Relaxed surfaces of ReAl6 (Cmcm)

Miller indices refer to the conventional cell with roughly a = 7.6 Å, b = 6.6 Å, c = 9.0 Å. A slab's termination, or an adsorbate's site, needn't be the most stable one. Unless it was free, the lattice is the bulk crystal's, which may come from another functional.

A (100) slab (36 Al and 6 Re atoms), relaxed in RPBE:
42
Lattice="6.6608 0 0 0 9.111 0 0 0 24.9688" pbc="T T F"
Al 4.754 2.278 7.432
Al 1.907 6.833 7.432
Al 0 0 7.464
Al 0 4.556 7.464
Al 2.506 0.959 8.332
Al 2.506 3.597 8.332
Al 4.155 5.514 8.332
Al 4.155 8.152 8.332
Re 0.328 2.278 8.666
Re 6.333 6.833 8.666
Al 0 0 10.045
Al 0 4.556 10.045
Al 4.776 2.278 10.105
Al 1.884 6.833 10.105
Al 3.33 0 11.092
Al 1.436 2.278 11.058
Al 3.33 4.556 11.092
Al 5.225 6.833 11.058
Al 5.789 0.921 12.484
Re 3.631 2.278 12.484
Al 5.789 3.634 12.484
Al 0.872 5.477 12.484
Re 3.03 6.833 12.484
Al 0.872 8.19 12.484
Al 3.33 0 13.877
Al 1.436 2.278 13.911
Al 3.33 4.556 13.877
Al 5.225 6.833 13.911
Al 0 0 14.924
Al 4.776 2.278 14.864
Al 0 4.556 14.924
Al 1.884 6.833 14.864
Re 0.328 2.278 16.303
Re 6.333 6.833 16.303
Al 2.506 0.959 16.637
Al 2.506 3.597 16.637
Al 4.155 5.514 16.637
Al 4.155 8.152 16.637
Al 0 0 17.504
Al 4.754 2.278 17.537
Al 0 4.556 17.504
Al 1.907 6.833 17.537

A (100) slab with Cl added as an adsorbate (36 Al, 1 Cl and 6 Re atoms), relaxed in RPBE with the first 24 atoms held:
43
Lattice="6.6608 0 0 0 9.111 0 0 0 24.9688" pbc="T T F"
Al 0 0 6.214
Al 4.754 2.278 6.182
Al 0 4.556 6.214
Al 1.907 6.833 6.182
Al 2.506 0.959 7.082
Al 2.506 3.597 7.082
Al 4.155 5.514 7.082
Al 4.155 8.152 7.082
Re 0.328 2.278 7.416
Re 6.333 6.833 7.416
Al 0 0 8.795
Al 0 4.556 8.795
Al 4.776 2.278 8.855
Al 1.884 6.833 8.855
Al 3.33 0 9.842
Al 1.436 2.278 9.808
Al 3.33 4.556 9.842
Al 5.225 6.833 9.808
Al 5.789 0.921 11.234
Re 3.631 2.278 11.234
Al 5.789 3.634 11.234
Al 0.872 5.477 11.234
Re 3.03 6.833 11.234
Al 0.872 8.19 11.234
Al 1.419 2.278 12.645
Al 3.342 4.569 12.616
Al 5.228 6.833 12.645
Al 3.342 9.098 12.616
Al 1.877 6.833 13.597
Al 6.626 0 13.672
Al 4.765 2.278 13.65
Al 6.626 4.556 13.672
Re 6.345 6.833 15.046
Re 0.289 2.278 15.056
Al 2.469 0.939 15.276
Al 2.469 3.617 15.276
Al 4.16 5.504 15.362
Al 4.16 8.162 15.362
Al 0.021 4.56 16.256
Al 1.917 6.833 16.258
Al 0.021 9.107 16.256
Al 4.787 2.278 16.407
Cl 4.212 2.278 18.503

A (100) slab with Cl added as an adsorbate (36 Al, 1 Cl and 6 Re atoms), relaxed in RPBE with the first 24 atoms held:
43
Lattice="6.6608 0 0 0 9.111 0 0 0 24.9688" pbc="T T F"
Al 0 0 6.214
Al 4.754 2.278 6.182
Al 0 4.556 6.214
Al 1.907 6.833 6.182
Al 2.506 0.959 7.082
Al 2.506 3.597 7.082
Al 4.155 5.514 7.082
Al 4.155 8.152 7.082
Re 0.328 2.278 7.416
Re 6.333 6.833 7.416
Al 0 0 8.795
Al 0 4.556 8.795
Al 4.776 2.278 8.855
Al 1.884 6.833 8.855
Al 3.33 0 9.842
Al 1.436 2.278 9.808
Al 3.33 4.556 9.842
Al 5.225 6.833 9.808
Al 5.789 0.921 11.234
Re 3.631 2.278 11.234
Al 5.789 3.634 11.234
Al 0.872 5.477 11.234
Re 3.03 6.833 11.234
Al 0.872 8.19 11.234
Al 3.182 0.021 12.6
Al 1.418 2.423 12.629
Al 3.485 4.606 12.612
Al 5.227 6.959 12.646
Al 1.891 6.748 13.612
Al 0.196 0.08 13.667
Al 4.766 2.184 13.678
Al 6.415 4.636 13.687
Re 0.325 2.394 15.039
Re 6.344 6.949 15.043
Al 2.548 3.703 15.099
Al 4.136 8.227 15.172
Al 2.46 1.028 15.412
Al 4.2 5.599 15.642
Al 6.545 0.153 16.227
Al 0.215 4.71 16.227
Al 1.916 7.115 16.257
Al 4.832 2.688 16.389
Cl 4.187 2.153 18.405

A (100) slab (36 Al and 6 Re atoms), relaxed in RPBE with the first 24 atoms held:
42
Lattice="6.6608 0 0 0 9.111 0 0 0 24.9688" pbc="T T F"
Al 0 0 6.214
Al 4.754 2.278 6.182
Al 0 4.556 6.214
Al 1.907 6.833 6.182
Al 2.506 0.959 7.082
Al 2.506 3.597 7.082
Al 4.155 5.514 7.082
Al 4.155 8.152 7.082
Re 0.328 2.278 7.416
Re 6.333 6.833 7.416
Al 0 0 8.795
Al 0 4.556 8.795
Al 4.776 2.278 8.855
Al 1.884 6.833 8.855
Al 3.33 0 9.842
Al 1.436 2.278 9.808
Al 3.33 4.556 9.842
Al 5.225 6.833 9.808
Al 5.789 0.921 11.234
Re 3.631 2.278 11.234
Al 5.789 3.634 11.234
Al 0.872 5.477 11.234
Re 3.03 6.833 11.234
Al 0.872 8.19 11.234
Al 3.167 0.042 12.611
Al 3.489 4.598 12.609
Al 1.436 2.423 12.654
Al 5.224 6.977 12.658
Al 4.785 2.179 13.626
Al 1.883 6.743 13.626
Al 0.258 0.083 13.687
Al 6.414 4.639 13.689
Re 0.358 2.393 15.05
Al 2.557 3.72 15.136
Re 6.318 6.949 15.054
Al 4.117 8.273 15.137
Al 2.511 1.104 15.713
Al 4.168 5.66 15.73
Al 6.51 0.15 16.228
Al 0.165 4.703 16.228
Al 4.782 2.58 16.272
Al 1.897 7.123 16.279

A (100) slab with OH added as an adsorbate (36 Al, 1 H, 1 O and 6 Re atoms), relaxed in RPBE with the first 24 atoms held:
44
Lattice="6.6608 0 0 0 9.111 0 0 0 24.9688" pbc="T T F"
Al 0 0 6.214
Al 4.754 2.278 6.182
Al 0 4.556 6.214
Al 1.907 6.833 6.182
Al 2.506 0.959 7.082
Al 2.506 3.597 7.082
Al 4.155 5.514 7.082
Al 4.155 8.152 7.082
Re 0.328 2.278 7.416
Re 6.333 6.833 7.416
Al 0 0 8.795
Al 0 4.556 8.795
Al 4.776 2.278 8.855
Al 1.884 6.833 8.855
Al 3.33 0 9.842
Al 1.436 2.278 9.808
Al 3.33 4.556 9.842
Al 5.225 6.833 9.808
Al 5.789 0.921 11.234
Re 3.631 2.278 11.234
Al 5.789 3.634 11.234
Al 0.872 5.477 11.234
Re 3.03 6.833 11.234
Al 0.872 8.19 11.234
Al 1.406 2.138 12.637
Al 3.139 4.524 12.577
Al 5.239 6.677 12.637
Al 3.509 9.047 12.577
Al 1.903 6.978 13.635
Al 4.736 2.445 13.7
Al 0.289 4.458 13.687
Al 6.382 9.032 13.703
Al 2.542 0.823 14.933
Al 4.107 5.384 15.048
Re 6.329 6.698 15.03
Re 0.343 2.15 15.087
Al 4.171 8.007 15.692
Al 2.495 3.395 15.914
Al 6.526 4.403 16.205
Al 1.909 6.424 16.249
Al 0.264 8.906 16.224
Al 4.794 1.682 16.261
O 3.627 2.679 17.372
H 4.004 3.348 17.969

A (100) slab with OH added as an adsorbate (36 Al, 1 H, 1 O and 6 Re atoms), relaxed in RPBE with the first 24 atoms held:
44
Lattice="6.6608 0 0 0 9.111 0 0 0 24.9688" pbc="T T F"
Al 0 0 6.214
Al 4.754 2.278 6.182
Al 0 4.556 6.214
Al 1.907 6.833 6.182
Al 2.506 0.959 7.082
Al 2.506 3.597 7.082
Al 4.155 5.514 7.082
Al 4.155 8.152 7.082
Re 0.328 2.278 7.416
Re 6.333 6.833 7.416
Al 0 0 8.795
Al 0 4.556 8.795
Al 4.776 2.278 8.855
Al 1.884 6.833 8.855
Al 3.33 0 9.842
Al 1.436 2.278 9.808
Al 3.33 4.556 9.842
Al 5.225 6.833 9.808
Al 5.789 0.921 11.234
Re 3.631 2.278 11.234
Al 5.789 3.634 11.234
Al 0.872 5.477 11.234
Re 3.03 6.833 11.234
Al 0.872 8.19 11.234
Al 1.409 2.278 12.632
Al 3.338 4.573 12.606
Al 3.338 9.094 12.606
Al 5.224 6.833 12.656
Al 1.893 6.833 13.604
Al 6.63 0 13.672
Al 4.765 2.278 13.664
Al 6.63 4.556 13.672
Re 0.296 2.278 15.06
Re 6.357 6.833 15.054
Al 2.481 0.937 15.217
Al 2.481 3.619 15.217
Al 4.171 5.509 15.382
Al 4.171 8.157 15.382
Al 0.046 4.559 16.254
Al 1.931 6.833 16.266
Al 0.046 9.107 16.254
Al 4.808 2.278 16.427
O 4.419 2.278 18.13
H 3.503 2.278 18.441
